Relaxed surfaces of Ge2SnN2 (Cmc21)

Miller indices refer to the conventional cell with roughly a = 12.5 Å, b = 5.7 Å, c = 5.0 Å. A slab's termination, or an adsorbate's site, needn't be the most stable one. Unless it was free, the lattice is the bulk crystal's, which may come from another functional.

A (100) slab (16 Ge, 16 N and 8 Sn atoms), relaxed in r2SCAN:
40
Lattice="7.5197 0 0 0.8795 7.4681 0 0 0 27.0237" pbc="T T F"
Sn 1.758 4.587 7.733
Sn 5.844 4.889 7.856
Ge 3.219 6.274 9.351
Ge 6.479 2.59 9.485
Ge 3.405 3.168 9.464
Ge 7.505 6.782 9.484
N 7.49 1.012 9.731
N 4.736 1.906 9.77
N 4.443 4.816 9.781
N 1.455 5.536 9.831
N 2.648 0.022 10.731
N 2.15 2.882 10.862
N 6.86 3.7 11.021
N 6.394 6.674 11.013
Ge 4.355 0.664 11.13
Ge 1.285 1.239 11.068
Ge 1.065 4.325 11.256
Ge 5.578 5.022 11.297
Sn 0.182 0.868 13.512
Sn 4.899 1.709 13.512
Sn 4.301 4.514 13.512
Sn 1.653 5.53 13.512
Ge 5.578 5.022 15.727
Ge 1.065 4.325 15.767
Ge 4.355 0.664 15.894
Ge 1.285 1.239 15.956
N 6.86 3.7 16.003
N 6.394 6.674 16.01
N 2.15 2.882 16.161
N 2.648 0.022 16.293
N 4.443 4.816 17.243
N 1.455 5.536 17.192
N 7.49 1.012 17.292
N 4.736 1.906 17.254
Ge 6.479 2.59 17.538
Ge 7.505 6.782 17.539
Ge 3.405 3.168 17.559
Ge 3.219 6.274 17.673
Sn 5.844 4.889 19.167
Sn 1.758 4.587 19.29

A (100) slab (16 Ge, 16 N and 8 Sn atoms), relaxed in r2SCAN with the first 16 atoms held:
40
Lattice="4.9966 0 0 0 11.2392 0 0 0 24.6663" pbc="T T F"
N 4.313 0.756 9.827
N 1.814 4.863 9.827
N 4.313 6.376 9.827
N 1.814 10.483 9.827
N 1.814 2.054 10.825
N 4.313 3.566 10.825
N 1.814 7.673 10.825
N 4.313 9.186 10.825
Ge 0.003 1.878 11.154
Ge 2.501 3.742 11.154
Ge 0.003 7.497 11.154
Ge 2.501 9.361 11.154
Sn 4.59 0.736 13.512
Sn 2.092 4.884 13.512
Sn 4.59 6.355 13.512
Sn 2.092 10.503 13.512
Sn 4.585 4.219 6.8
Sn 2.089 7.021 6.799
Sn 2.093 2.842 7.605
Sn 4.594 8.393 7.607
Ge 4.977 4.659 9.441
Ge 2.476 6.58 9.441
Ge 2.505 0.938 9.48
Ge 0.007 10.301 9.479
Ge 0.035 1.829 15.882
Ge 2.457 3.65 15.858
Ge 0.037 7.455 15.878
Ge 2.457 9.276 15.862
N 1.828 1.97 16.189
N 1.829 7.594 16.187
N 4.255 3.473 16.252
N 4.256 9.097 16.253
Ge 0.078 4.798 17.09
Ge 0.078 10.417 17.1
N 4.272 0.742 17.188
N 1.832 4.819 17.186
N 4.272 6.361 17.178
N 1.832 10.439 17.196
Ge 2.449 1.011 17.846
Ge 2.45 6.63 17.841

A (110) slab (12 Ge, 12 N and 6 Sn atoms), relaxed in r2SCAN:
30
Lattice="4.9966 0 0 0 6.9639 0 0 0 28.359" pbc="T T F"
Sn 3.1 6.701 7.067
Ge 0.126 1.496 7.61
N 1.927 1.485 7.73
N 4.409 2.907 8.51
Ge 0.033 4.681 8.955
Ge 2.635 2.632 9.054
N 1.885 4.35 9.262
N 4.377 4.82 10.721
Ge 2.594 5.296 10.736
Sn 2.327 0.979 11.117
Ge 0.096 4.148 12.286
N 1.899 4.519 12.294
Sn 4.797 1.518 12.456
N 4.397 5.109 13.707
Ge 2.605 4.806 13.982
Ge 0.107 6.692 14.377
N 1.898 6.39 14.652
Sn 2.299 3.017 15.903
N 4.398 0.015 16.065
Ge 2.594 0.387 16.073
Sn 4.825 3.556 17.242
Ge 0.096 6.203 17.623
N 1.879 6.678 17.638
N 4.383 0.185 19.097
Ge 0.137 1.903 19.305
Ge 2.532 6.818 19.404
N 1.911 1.628 19.849
N 4.425 3.05 20.629
Ge 2.624 3.038 20.749
Sn 0.602 4.798 21.292

A (510) slab (20 Ge, 20 N and 10 Sn atoms), relaxed in r2SCAN:
50
Lattice="4.9966 0 0 0 15.4264 0 0 0 25.2779" pbc="T T F"
Sn 0.242 11.897 7.246
Ge 4.965 8.634 7.252
N 1.787 5.488 7.843
N 1.745 8.64 7.922
Ge 0.074 5.428 8.211
N 4.275 7.082 8.196
Ge 2.388 10.344 8.289
N 4.307 10.178 8.436
Ge 2.459 7.033 8.488
Sn 1.96 1.808 8.648
Sn 4.419 3.146 9.42
Ge 0.032 13.455 9.725
N 1.812 10.61 10.077
N 1.836 13.59 10.18
Ge 4.972 10.343 10.251
Ge 2.514 15.294 10.449
N 4.345 14.98 10.624
N 4.341 12.009 10.749
Ge 2.507 12.062 10.993
Sn 2.102 6.969 11.157
Sn 4.579 8.217 11.716
N 1.818 0.366 12.147
Ge 0.003 3.306 12.099
Ge 0.004 0.028 12.327
N 1.8 3.343 12.529
N 4.298 1.702 12.749
Ge 2.502 5.017 12.951
N 4.317 4.679 13.131
Ge 2.501 1.739 13.179
Sn 2.081 12.255 13.562
Sn 4.6 13.502 14.121
Ge 0.009 8.409 14.285
N 1.842 8.462 14.529
N 1.847 5.492 14.654
Ge 0.016 5.178 14.829
Ge 2.474 10.128 15.027
N 4.334 6.882 15.098
N 4.311 9.861 15.201
Ge 2.53 7.016 15.553
Sn 1.921 1.899 15.858
Sn 4.459 3.236 16.63
N 1.809 10.293 16.842
Ge 4.957 13.438 16.79
Ge 4.887 10.127 16.989
N 1.777 13.389 17.082
Ge 2.572 15.044 17.067
N 4.243 11.831 17.356
N 4.285 14.983 17.435
Sn 2.74 8.574 18.032
Ge 2.467 11.837 18.026

A (311) slab (16 Ge, 16 N and 8 Sn atoms), relaxed in r2SCAN with the first 15 atoms held:
40
Lattice="7.5197 0 0 1.2203 8.4837 0 0 0 25.19" pbc="T T F"
Sn 5.361 6.041 10.865
N 4.87 2.349 10.995
N 2.24 0.936 11.091
Sn 2.601 5.454 11.533
N 6.969 0.367 11.738
Ge 5.675 1.517 12.441
Ge 1.475 7.523 12.749
Ge 2.622 1.102 12.913
N 4.34 0.453 13.152
Ge 5.942 7.109 13.221
Sn 2.04 3.576 13.669
N 2.77 8.368 13.8
N 7.66 6.954 13.895
Sn 6.8 2.989 14.337
N 4.87 6.385 14.543
Ge 6.697 4.818 7.205
N 3.499 5.644 7.471
Sn 7.357 0.394 7.775
Ge 1.889 6.321 7.839
Ge 3.883 4.026 8.04
N 0.721 4.922 8.246
N 5.623 3.67 8.304
Sn 5.852 7.792 8.571
N 2.815 2.902 8.946
Ge 1.428 3.964 9.674
Ge 3.604 1.447 9.918
Ge 5.985 3.569 10.178
N 7.663 2.864 10.34
Ge 0.514 1.007 10.362
Ge 3.621 7.628 15.28
Ge 5.623 5.006 15.545
Ge 7.924 7.046 15.774
Sn 5.058 0.854 15.871
Ge 2.551 4.81 16.004
N 2.218 6.644 16.004
N 7.114 5.545 16.524
N 4.263 4.52 16.652
N 1.805 3.926 17.449
Ge 7.57 4.253 17.862
Sn 3.684 3.158 18.12
